Relaxed crystal structures

CuNb2O6 (Pbcn), relaxed in r2SCAN+U:
{"group": "Pbcn", "cell": {"a": 14.144, "b": 5.62, "c": 5.125}, "sites": [["Cu", "4c", 0, 0.1693, 0.25], ["Nb", "8d", 0.1594, 0.3149, 0.7142], ["O", "8d", 0.084, 0.0923, 0.8508], ["O", "8d", 0.0924, 0.399, 0.3949], ["O", "8d", 0.2413, 0.3692, 0.04]]}

SrCu3Mn4O12 (Im-3), relaxed in HSE06:
{"group": "Im-3", "cell": {"a": 7.218}, "sites": [["Sr", "2a", 0, 0, 0], ["Cu", "6b", 0, 0.5, 0.5], ["Mn", "8c", 0.25, 0.25, 0.25], ["O", "24g", 0, 0.1865, 0.3037]]}
